Relaxed structures from a DFT study of these cases:
- an O vacancy with added N near the interface of amorphous Al2O3 on amorphous InGaZnO4
- an O vacancy near the interface of amorphous Al2O3 on amorphous InGaZnO4

They can include metastable forms and reference structures, such as a clean host or a free molecule. Learned potentials proposed many of the starting structures, and made any amorphous part.

A periodic cell (Al52Ga20In20NO157Zn20, charge +3), relaxed in r2SCAN:
270
Lattice="11 0 0 0 11 0 0 0 25.6374" pbc="T T T"
O 7.517 9.537 0.167
O 0.1 9.798 0.278
In 2.8 3.97 0.534
Zn 3.505 0.464 0.804
O 5.86 7.348 0.767
O 1.488 7.772 0.821
In 9.267 8.911 1.034
Zn 6.437 10.742 0.97
Ga 5.841 5.433 1.137
In 3.738 7.615 1.064
O 5.797 3.262 1.191
In 0.294 6.107 1.173
O 3.975 5.5 1.272
Zn 0.129 2.899 1.48
O 9.309 3.718 1.542
O 0.033 0.993 1.604
O 2.938 2.15 1.627
O 3.236 9.726 1.662
Zn 1.373 9.461 1.904
O 1.096 4.423 2.157
O 5.312 0.35 2.301
O 9.722 7.294 2.493
Ga 5.85 2.102 2.565
O 8.795 10.267 2.64
O 6.533 5.583 2.901
Ga 10.305 0.21 3.096
O 4.396 7.728 3.129
Zn 8.5 5.889 3.261
O 7.425 1.784 3.381
Zn 8.937 2.902 3.371
Ga 2.903 2.011 3.473
O 1.181 6.718 3.486
O 0.383 9.659 3.506
In 4.255 9.882 3.601
O 4.675 2.662 3.9
Ga 10.781 7.86 3.941
Zn 5.097 4.714 4.035
Ga 1.42 4.856 3.956
O 2.849 0.343 4.178
O 9.377 4.493 4.327
Zn 2.971 7.088 4.29
O 10.085 1.497 4.36
O 1.69 2.998 4.383
In 6.111 7.408 4.362
O 6.128 9.477 4.431
In 7.618 10.919 4.387
O 3.274 5.168 4.545
Zn 1.564 10.122 5.038
O 7.983 6.877 5.066
O 2.977 8.803 5.155
O 6.269 4.125 5.503
Ga 5.601 2.409 5.626
Zn 0.05 2.824 5.574
O 10.697 8.015 5.713
O 0.843 4.92 5.808
O 8.916 10.158 5.826
O 6.635 0.976 5.966
In 8.323 4.896 6.056
O 5.085 6.798 6.121
In 2.713 4.02 6.366
O 4.022 2.283 6.574
In 8.763 8.221 6.716
Zn 0.314 6.481 6.777
O 0.944 10.686 6.775
O 9.631 2.619 7.05
In 3.921 8.265 6.977
In 9.913 0.483 7.071
Zn 2.675 0.869 7.088
O 1.386 2.511 7.138
O 4.189 10.366 7.338
Zn 5.622 5.418 7.441
O 9.443 6.224 7.42
O 1.812 7.589 7.602
In 6.361 10.823 7.717
O 6.993 8.782 7.781
O 7.365 4.466 7.856
Ga 0.885 9.186 7.891
O 3.956 4.489 7.976
O 10.148 8.904 8.444
O 8.323 0.401 8.463
Ga 4.3 2.711 8.548
O 5.966 1.889 8.598
In 7.979 2.579 8.563
In 0.186 3.097 8.761
O 3.245 1.157 9.072
Zn 8.505 5.546 9.066
O 4.18 8.297 9.088
O 10.826 1.019 9.227
O 5.883 6.104 9.324
Ga 3.844 10.196 9.251
O 1.935 9.725 9.361
Zn 2.249 7.547 9.598
O 9.418 3.85 9.651
In 6.292 8.158 9.665
O 5.629 10.414 9.891
Zn 1.532 0.535 9.958
O 1.64 3.89 9.993
Ga 9.967 7.943 10.06
O 8.287 7.112 10.217
O 0.448 6.927 10.35
In 9.282 0.229 10.448
O 4.471 3.393 10.382
Ga 4.673 5.26 10.393
Zn 5.942 1.373 10.546
O 7.859 1.783 10.667
O 3.158 6.353 10.799
Ga 2.808 2.985 11.19
O 9.714 9.373 11.245
O 2.068 1.363 11.579
In 1.171 5.327 11.582
In 9.112 3.065 11.709
O 3.398 9.332 11.789
Zn 7.469 6.383 11.975
Ga 4.201 7.485 11.983
O 5.899 8.435 11.981
O 5.384 5.897 12.064
O 5.138 1.221 12.266
O 10.967 3.614 12.271
Zn 5.03 10.311 12.304
O 10.034 1.002 12.382
O 8.089 4.674 12.468
O 2.761 4.16 12.58
Ga 0.824 1.223 12.894
Ga 9.78 8.947 13.044
O 8.289 7.784 13.255
O 0.523 8.288 13.346
Ga 2.271 9.127 13.257
Zn 4.3 4.837 13.441
O 3.205 7.359 13.499
O 0.512 5.61 13.583
Ga 5.927 2.011 13.68
O 7.797 2.204 13.735
Ga 6.664 8.454 13.794
O 1.456 10.743 13.817
O 5.845 3.815 14.036
Al 0.028 3.981 14.06
Al 7.697 4.089 14.083
O 6.246 10.208 14.069
O 0.652 2.295 14.352
O 9.502 10.034 14.508
Al 0.629 6.993 14.565
In 9.326 1.156 14.774
O 9.385 3.82 14.852
O 7.423 5.582 15.093
O 3.05 9.249 15.086
O 4.071 5.701 15.345
Al 3.575 7.518 15.306
O 5.712 7.613 15.25
O 5.325 1.46 15.384
O 10.183 7.284 15.513
Al 1.849 10.444 15.557
O 1.912 6.778 15.714
Al 6.194 10.945 15.672
O 3.02 3.383 15.781
Al 5.769 5.722 15.84
O 0.648 4.244 15.916
Al 9.793 9.014 15.943
Al 1.358 2.491 16.049
Al 2.383 5.043 16.041
Al 8.657 6.52 15.994
O 7.839 0.365 16.216
O 2.192 0.964 16.279
O 8.181 8.273 16.339
Al 4.572 2.778 16.378
O 0.408 9.669 16.37
O 10.503 1.917 16.575
Al 9.817 3.649 16.656
O 5.699 4.13 16.796
O 5.541 9.764 16.816
Al 6.516 8.225 16.938
O 8.978 5.241 17.208
O 8.086 2.908 17.25
O 3.893 7.677 17.266
O 6.633 6.395 17.407
Al 7.263 4.422 17.594
O 2.683 10.148 17.75
Al 7.892 1.239 17.752
O 2.333 5.244 17.827
Al 4.156 9.323 17.803
O 4.251 1.931 17.892
O 1.555 2.585 18.029
Al 2.6 1.035 18.105
Al 0.93 9.565 18.081
Al 2.693 6.879 18.317
O 10.428 3.656 18.458
O 6.476 0.609 18.637
Al 10.883 1.828 18.567
O 1.298 7.905 18.64
O 6.769 8.501 18.729
O 10.174 9.12 18.665
O 0.835 0.216 18.801
O 9.294 0.922 18.773
Al 1.226 4.239 18.798
Al 7.247 6.793 19.159
O 7.475 4.767 19.333
Al 9.439 4.989 19.306
Al 5.077 1.563 19.427
O 8.997 6.789 19.415
Al 10.663 7.516 19.474
O 0.244 5.706 19.61
O 4.561 9.378 19.599
Al 9.465 10.404 19.641
Al 6.383 10.015 19.732
O 3.572 6.686 19.846
O 3.306 0.921 19.894
O 2.187 4.082 20.349
O 0.539 1.964 20.403
O 6.034 6.422 20.418
O 5.937 2.863 20.451
O 7.971 10.232 20.48
Al 4.888 7.785 20.645
Al 1.006 0.236 20.662
Al 6.212 4.67 20.827
O 5.562 0.383 20.87
O 9.688 4.34 20.922
O 2.091 9.765 20.883
Al 3.775 10.513 20.919
Al 3.069 5.469 21.029
O 10.426 10.552 21.054
O 10.967 7.824 21.215
Al 1.501 2.888 21.483
Al 0.125 5.47 21.533
O 6.177 8.832 21.457
Al 6.602 1.686 21.689
Al 1.73 8.154 21.715
O 4.473 4.649 21.799
O 1.783 6.304 21.895
O 3.657 8.118 21.955
Al 7.602 9.623 22.093
O 8.214 2.294 22.238
Al 8.871 4.033 22.395
O 7.233 4.821 22.377
O 1.018 0.478 22.53
O 0.647 3.958 22.549
O 2.787 2.354 22.631
O 9.933 5.974 22.765
O 9.121 9.154 22.839
Al 10.566 10.372 22.8
O 3.859 10.852 22.759
Al 4.235 3.303 22.934
O 7.153 0.153 23.019
Al 10.12 7.678 22.975
O 5.555 2.104 23.108
Al 2.466 0.737 23.382
O 0.682 8.789 23.371
Al 4.407 8.184 23.514
Al 5.404 0.095 23.661
Al 8.415 1.353 23.75
Al 6.937 5.856 23.77
O 5.592 6.921 23.793
O 9.91 0.471 24.139
O 9.462 3.65 24.092
Al 0.261 3.851 24.245
O 5.552 9.386 24.158
O 7.961 7.26 24.372
O 4.258 3.549 24.671
O 3.145 8.296 24.694
O 2.008 0.008 24.957
N 9.361 7.378 24.953
Al 1.525 8.967 24.982
O 7.519 2.114 25.095
Al 6.569 8.219 25.056
O 0.671 2.385 25.169
Al 5.716 2.562 25.153
O 6.92 4.848 25.242
O 1.217 4.978 25.198
O 5.126 0.826 25.284
Al 0.266 0.633 25.471
Ga 8.391 3.746 25.633
O 9.587 6.141 25.566

A periodic cell (Al52Ga20In20NO157Zn20, charge +4, net moment 1 μB), relaxed in HSE06:
270
Lattice="11 0 0 0 11 0 0 0 25.6374" pbc="T T T"
O 9.454 6.007 0.083
O 7.52 9.457 0.183
O 0.032 9.748 0.231
In 2.772 3.946 0.526
O 5.813 7.281 0.717
Zn 3.497 0.461 0.807
O 1.454 7.763 0.786
Zn 6.394 10.713 0.886
In 3.712 7.6 1.032
Ga 5.787 5.382 1.149
In 9.253 8.969 1.14
O 5.778 3.224 1.19
O 3.923 5.484 1.242
In 0.34 6.094 1.26
Zn 0.109 2.846 1.471
O 9.274 3.583 1.513
O 0.075 0.92 1.589
O 2.911 2.147 1.617
O 3.224 9.694 1.605
Zn 1.357 9.486 1.858
O 5.285 0.329 2.236
O 1.056 4.371 2.197
O 9.73 7.308 2.484
Ga 5.839 2.059 2.566
O 8.801 10.301 2.686
O 6.488 5.58 2.894
Ga 10.329 0.221 3.116
O 4.382 7.723 3.095
Zn 8.444 5.934 3.289
O 7.388 1.758 3.426
Zn 8.894 2.899 3.387
Ga 2.903 1.994 3.471
O 1.17 6.685 3.452
O 0.39 9.646 3.487
In 4.243 9.863 3.554
O 4.671 2.624 3.897
Ga 10.803 7.856 3.935
Ga 1.423 4.816 3.981
O 2.827 0.299 4.097
Zn 5.088 4.684 4.06
O 10.115 1.548 4.31
O 9.294 4.516 4.316
Zn 2.97 7.069 4.267
O 1.724 2.971 4.424
In 6.066 7.427 4.38
O 6.122 9.484 4.356
In 7.613 10.913 4.438
O 3.264 5.157 4.55
Zn 1.579 10.105 5.044
O 7.938 6.906 5.058
O 2.987 8.78 5.14
O 6.25 4.099 5.515
Ga 5.595 2.381 5.637
Zn 0.063 2.764 5.617
O 10.685 7.997 5.695
O 0.84 4.901 5.808
O 8.934 10.17 5.853
O 6.618 0.947 5.999
In 8.277 4.932 6.046
O 5.074 6.806 6.128
In 2.707 3.988 6.371
O 4.02 2.26 6.581
In 8.77 8.228 6.72
Zn 0.306 6.472 6.769
O 0.953 10.666 6.785
In 3.903 8.262 6.979
Zn 2.678 0.862 7.132
O 9.655 2.535 7.095
In 9.918 0.422 7.178
O 1.39 2.508 7.175
O 4.194 10.347 7.343
O 9.421 6.239 7.393
Zn 5.605 5.408 7.461
O 1.812 7.585 7.605
O 7.38 4.457 7.845
O 7.014 8.787 7.786
In 6.369 10.819 7.756
Ga 0.906 9.18 7.915
O 3.949 4.463 7.956
O 10.166 8.905 8.449
O 8.319 0.388 8.53
O 5.983 1.897 8.617
In 7.994 2.575 8.572
Ga 4.311 2.705 8.561
In 0.189 3.063 8.796
O 3.265 1.145 9.089
Zn 8.523 5.547 9.054
O 4.195 8.287 9.076
Ga 3.863 10.179 9.247
O 10.841 0.992 9.28
O 5.883 6.096 9.337
O 1.961 9.715 9.374
O 9.422 3.845 9.647
Zn 2.254 7.535 9.607
In 6.295 8.143 9.65
O 5.641 10.399 9.883
Zn 1.564 0.513 9.998
O 1.611 3.907 10.011
Ga 9.968 7.964 10.081
O 8.296 7.117 10.212
O 4.452 3.412 10.379
Ga 4.68 5.268 10.426
O 0.446 6.943 10.377
In 9.291 0.252 10.514
Zn 5.973 1.357 10.555
O 7.885 1.804 10.692
O 3.173 6.371 10.817
Ga 2.795 3.017 11.19
O 9.715 9.386 11.274
O 2.061 1.4 11.594
In 1.168 5.347 11.605
In 9.11 3.108 11.719
O 3.414 9.335 11.819
Zn 7.482 6.399 11.983
Ga 4.212 7.495 12.004
O 5.912 8.43 11.994
O 5.386 5.904 12.082
O 5.183 1.223 12.278
O 10.945 3.667 12.291
Zn 5.036 10.316 12.344
O 10.045 1.03 12.427
O 8.075 4.685 12.489
O 2.764 4.188 12.574
Ga 0.838 1.244 12.919
Ga 9.791 8.949 13.075
O 8.301 7.793 13.275
Ga 2.282 9.129 13.275
O 0.535 8.302 13.38
Zn 4.303 4.844 13.455
O 3.216 7.371 13.522
O 0.552 5.629 13.617
Ga 5.948 2.029 13.69
O 7.812 2.229 13.764
Ga 6.677 8.459 13.804
O 1.482 10.759 13.816
O 5.848 3.826 14.071
Al 0.03 4.01 14.077
Al 7.706 4.102 14.107
O 6.259 10.207 14.083
O 0.662 2.329 14.361
O 9.508 10.044 14.532
Al 0.65 7.012 14.599
In 9.33 1.163 14.773
O 9.396 3.862 14.871
O 7.434 5.587 15.122
O 3.061 9.262 15.101
Al 3.59 7.527 15.315
O 5.728 7.614 15.259
O 5.336 1.468 15.383
O 4.079 5.711 15.364
O 10.2 7.302 15.541
Al 1.864 10.466 15.547
Al 6.21 10.959 15.674
O 3.027 3.398 15.781
Al 5.777 5.722 15.847
O 1.932 6.792 15.753
O 0.655 4.263 15.944
Al 8.672 6.533 16.001
Al 9.803 9.029 15.969
Al 1.361 2.514 16.051
Al 2.392 5.051 16.054
O 7.848 0.395 16.214
O 2.19 0.985 16.277
O 0.429 9.693 16.349
Al 4.589 2.8 16.359
O 8.188 8.277 16.352
O 10.505 1.943 16.579
Al 9.828 3.676 16.668
O 5.713 4.141 16.814
O 5.567 9.779 16.821
Al 6.516 8.221 16.931
O 8.999 5.27 17.232
O 8.103 2.94 17.258
O 3.927 7.697 17.261
O 6.646 6.394 17.422
Al 7.285 4.455 17.592
Al 7.906 1.271 17.74
O 2.344 5.246 17.845
Al 4.166 9.348 17.78
O 2.697 10.177 17.751
O 4.259 1.95 17.866
O 1.557 2.6 18.029
Al 0.95 9.589 18.047
Al 2.615 1.064 18.087
Al 2.708 6.892 18.273
Al 10.886 1.843 18.544
O 10.425 3.67 18.493
O 6.489 0.639 18.628
O 1.308 7.913 18.565
O 10.175 9.132 18.59
O 6.758 8.496 18.728
O 0.829 0.226 18.792
O 9.3 0.939 18.761
Al 1.224 4.246 18.804
Al 7.261 6.8 19.153
O 7.498 4.775 19.349
Al 9.448 5.008 19.345
Al 5.082 1.586 19.389
O 9.009 6.813 19.436
Al 10.688 7.513 19.367
O 0.235 5.715 19.632
O 4.577 9.411 19.577
Al 9.489 10.412 19.598
Al 6.394 10.038 19.682
O 3.571 6.725 19.825
O 3.332 0.964 19.872
O 0.546 1.988 20.388
O 5.93 2.878 20.436
O 2.176 4.1 20.363
O 6.038 6.426 20.407
O 7.985 10.221 20.432
Al 1.008 0.261 20.633
Al 4.915 7.811 20.602
Al 6.201 4.68 20.804
O 5.57 0.392 20.85
O 2.132 9.823 20.853
Al 3.803 10.557 20.883
O 9.676 4.416 21.012
Al 3.076 5.492 20.998
O 0.083 7.983 21.03
O 10.421 10.587 21.035
O 6.178 8.841 21.448
Al 1.512 2.883 21.484
Al 0.163 5.448 21.587
Al 1.83 8.185 21.594
Al 6.553 1.69 21.663
O 4.468 4.662 21.788
O 1.798 6.35 21.852
O 3.688 8.133 21.919
Al 7.605 9.625 22.034
O 8.196 2.196 22.216
Al 8.79 3.883 22.364
O 7.22 4.773 22.37
O 1.011 0.536 22.5
O 2.798 2.344 22.622
O 0.678 3.959 22.572
Al 10.267 7.843 22.591
O 3.859 10.851 22.738
O 10.133 6.189 22.831
O 9.119 9.151 22.794
Al 10.581 10.441 22.776
Al 4.228 3.309 22.919
O 7.118 0.092 23.024
O 5.558 2.12 23.096
O 0.677 8.862 23.291
Al 2.461 0.724 23.363
Al 4.402 8.178 23.493
Al 5.381 0.064 23.653
Al 8.35 1.254 23.741
O 5.656 6.955 23.736
Al 6.895 5.775 23.774
O 9.882 0.461 24.119
O 9.424 3.723 24.052
Al 0.227 3.834 24.247
O 5.508 9.374 24.214
O 7.988 7.122 24.487
O 3.106 8.235 24.643
O 4.232 3.545 24.659
Al 1.49 8.932 24.93
O 1.968 10.971 24.921
Al 6.544 8.169 25.043
O 7.499 2.065 25.067
O 0.613 2.356 25.147
Al 5.694 2.563 25.137
O 5.103 0.826 25.249
O 6.862 4.761 25.226
O 1.138 4.943 25.26
N 9.1 7.168 25.316
Al 0.248 0.6 25.453
Ga 8.363 3.675 25.619

A periodic cell (Al52Ga20In20NO157Zn20, charge +3, net moment 2 μB), relaxed in HSE06:
270
Lattice="11 0 0 0 11 0 0 0 25.6374" pbc="T T T"
O 9.567 6.382 0.081
O 7.647 9.527 0.159
O 0.242 9.897 0.194
In 2.756 4.012 0.425
O 5.901 7.346 0.574
Zn 3.506 0.579 0.739
Zn 6.475 10.754 0.881
Ga 5.845 5.457 1.022
In 3.811 7.666 0.999
O 1.494 7.822 0.964
O 5.909 3.239 1.06
In 9.416 9.169 1.131
O 3.978 5.529 1.186
Zn 10.97 3.047 1.362
In 0.411 6.164 1.439
O 0.054 1.096 1.521
O 9.153 3.808 1.485
O 3.027 2.278 1.612
O 3.352 9.792 1.573
Zn 1.487 9.675 1.832
O 5.438 0.398 2.269
O 1.025 4.393 2.281
Ga 5.916 2.159 2.509
O 9.757 7.438 2.498
O 8.858 10.456 2.657
O 6.505 5.651 2.819
Ga 10.399 0.378 3.072
O 4.438 7.789 3.063
Zn 8.451 6.01 3.228
Ga 2.964 2.09 3.437
Zn 8.93 3.026 3.361
O 0.439 9.769 3.447
O 7.418 1.903 3.481
O 1.164 6.736 3.535
In 4.32 9.953 3.514
O 4.739 2.713 3.856
Ga 10.83 7.987 3.942
O 2.882 0.378 4.04
Ga 1.443 4.85 4.034
Zn 5.109 4.765 3.986
Zn 3.002 7.141 4.219
O 10.163 1.674 4.29
O 9.328 4.635 4.298
In 7.645 0.014 4.414
In 6.094 7.492 4.369
O 6.174 9.552 4.364
O 1.82 3.016 4.483
O 3.289 5.234 4.551
O 7.963 6.981 5.037
Zn 1.648 10.202 5.011
O 3.033 8.851 5.102
O 6.249 4.206 5.498
Ga 5.646 2.461 5.593
Zn 0.117 2.796 5.639
O 10.713 8.083 5.707
O 8.951 10.231 5.832
O 0.862 4.916 5.853
O 6.66 1.026 6.003
In 8.281 5.015 6.013
O 5.114 6.864 6.121
In 2.759 4.017 6.373
O 4.084 2.301 6.574
Zn 0.311 6.516 6.744
In 8.78 8.287 6.705
O 0.991 10.701 6.765
In 3.915 8.3 6.951
Zn 2.719 0.906 7.13
O 9.708 2.546 7.113
In 9.953 0.44 7.181
O 1.444 2.531 7.192
O 4.22 10.385 7.322
Zn 5.631 5.435 7.434
O 9.428 6.294 7.378
O 1.835 7.611 7.582
In 6.393 10.857 7.737
O 7.415 4.47 7.816
O 7.036 8.825 7.786
Ga 0.929 9.206 7.883
O 3.984 4.491 7.973
O 10.194 8.935 8.444
O 8.346 0.404 8.521
O 6.012 1.913 8.639
In 8.02 2.591 8.561
Ga 4.346 2.724 8.567
In 0.212 3.068 8.8
Zn 8.543 5.559 9.034
O 4.208 8.307 9.05
O 3.29 1.162 9.094
Ga 3.886 10.201 9.22
O 10.871 0.994 9.284
O 5.901 6.109 9.323
O 1.985 9.73 9.352
O 9.439 3.857 9.646
Zn 2.269 7.55 9.592
In 6.302 8.159 9.644
O 5.657 10.407 9.868
Zn 1.59 0.514 10.014
O 1.625 3.898 10.028
Ga 9.987 7.964 10.063
O 8.313 7.119 10.203
O 4.458 3.417 10.387
Ga 4.688 5.275 10.404
O 0.462 6.936 10.366
In 9.316 0.248 10.509
Zn 5.997 1.344 10.571
O 7.906 1.796 10.686
O 3.183 6.376 10.798
Ga 2.804 3.002 11.209
O 9.729 9.376 11.265
O 2.071 1.382 11.625
In 1.168 5.335 11.616
In 9.129 3.09 11.714
O 3.38 9.317 11.851
Zn 7.484 6.372 11.974
Ga 4.202 7.487 12.006
O 5.888 8.434 11.982
O 5.396 5.899 12.068
O 5.167 1.206 12.277
O 10.958 3.635 12.294
O 10.054 1.007 12.427
Zn 4.998 10.303 12.366
O 8.079 4.655 12.485
O 2.767 4.191 12.577
Ga 0.842 1.193 12.955
Ga 9.773 8.925 13.062
O 8.273 7.783 13.249
Ga 2.256 9.089 13.31
O 0.507 8.255 13.39
Zn 4.307 4.85 13.451
O 3.214 7.32 13.524
O 0.523 5.584 13.625
Ga 5.911 2 13.711
O 7.774 2.176 13.767
Ga 6.646 8.427 13.803
O 1.446 10.707 13.873
O 5.837 3.802 14.049
Al 0.02 3.96 14.09
Al 7.691 4.059 14.095
O 6.22 10.175 14.091
O 0.688 2.304 14.374
O 9.486 10.014 14.522
Al 0.61 6.962 14.611
In 9.277 1.13 14.81
O 9.376 3.771 14.867
O 7.413 5.549 15.097
O 3.022 9.199 15.114
Al 3.571 7.473 15.329
O 5.707 7.572 15.255
O 5.303 1.43 15.401
O 4.063 5.66 15.376
O 10.151 7.243 15.536
Al 1.832 10.389 15.625
O 1.904 6.739 15.745
Al 6.167 10.911 15.691
O 3.006 3.347 15.828
Al 5.765 5.665 15.853
Al 9.765 8.976 15.941
O 0.622 4.212 15.969
Al 8.622 6.481 16.03
Al 1.34 2.461 16.083
Al 2.369 5.003 16.068
O 7.809 0.322 16.237
O 2.164 0.93 16.306
Al 4.55 2.729 16.421
O 8.162 8.242 16.356
O 0.367 9.62 16.411
O 10.471 1.877 16.59
Al 9.791 3.601 16.683
O 5.695 4.075 16.819
O 5.515 9.723 16.814
Al 6.491 8.189 16.944
O 8.951 5.174 17.202
O 8.07 2.827 17.277
O 3.887 7.641 17.265
O 6.636 6.347 17.401
Al 7.271 4.35 17.603
O 2.643 10.081 17.727
Al 7.87 1.16 17.793
O 2.305 5.21 17.845
Al 4.139 9.287 17.811
O 4.231 1.845 17.914
O 1.509 2.55 18.041
Al 2.561 0.981 18.127
Al 0.896 9.521 18.124
Al 2.673 6.849 18.298
O 10.357 3.597 18.538
Al 10.845 1.777 18.59
O 1.264 7.842 18.648
O 6.482 0.496 18.694
O 6.742 8.443 18.732
O 10.172 9.078 18.741
O 0.83 0.196 18.799
O 9.267 0.839 18.818
Al 1.175 4.204 18.793
Al 7.218 6.745 19.144
O 7.477 4.684 19.345
Al 5.051 1.429 19.439
Al 9.41 4.954 19.402
O 8.966 6.742 19.383
Al 10.632 7.444 19.454
O 0.203 5.64 19.627
O 4.535 9.314 19.587
Al 9.421 10.332 19.723
O 3.57 6.658 19.817
Al 6.386 9.902 19.832
O 3.285 0.802 19.905
O 2.158 4.042 20.299
O 0.501 1.943 20.42
O 5.936 2.747 20.404
O 6.005 6.344 20.38
Al 4.859 7.718 20.631
O 7.979 10.031 20.606
Al 1.007 0.223 20.654
Al 6.147 4.575 20.758
O 2.003 9.701 20.812
O 5.543 0.28 20.906
Al 3.072 5.401 20.946
Al 3.723 10.357 20.942
O 9.584 4.587 21.141
O 10.44 10.537 21.078
O 10.904 7.653 21.229
O 6.126 8.74 21.425
Al 1.48 2.892 21.466
O 4.451 4.524 21.638
Al 0.178 5.536 21.609
Al 6.537 1.592 21.666
Al 1.738 8.127 21.678
O 1.872 6.314 21.831
O 3.624 8.247 21.907
O 8.181 2.116 22.211
Al 7.593 9.29 22.231
O 7.085 4.688 22.333
Al 8.659 3.845 22.383
O 1.067 0.447 22.522
O 2.815 2.356 22.517
O 0.698 3.991 22.529
Al 10.613 10.396 22.815
O 3.83 10.815 22.757
Al 4.247 3.285 22.873
Al 10.206 7.703 22.948
O 9.239 9.168 22.912
O 5.569 2.09 23.091
O 7.116 10.939 23.098
O 10.502 6.037 23.219
Al 2.513 0.81 23.336
O 0.729 8.764 23.322
Al 4.279 7.986 23.515
Al 6.63 5.905 23.57
O 5.007 6.444 23.583
O 7.513 7.453 23.624
Al 5.367 10.884 23.641
Al 8.345 1.155 23.728
O 9.322 3.858 24.033
O 9.943 0.516 24.123
Al 0.103 4.302 24.156
O 5.452 9.188 24.166
O 4.21 3.45 24.628
O 3.031 8.252 24.699
O 2.082 0.511 24.987
O 7.515 2.055 25.018
Al 5.688 2.458 25.044
Al 6.726 8.26 24.975
Al 1.367 8.677 25.003
O 0.479 2.705 25.121
O 6.927 4.996 25.143
O 5.179 0.713 25.228
N 9.762 7.497 25.245
O 1.159 5.177 25.329
Al 0.341 0.891 25.369
Ga 8.248 3.728 25.556
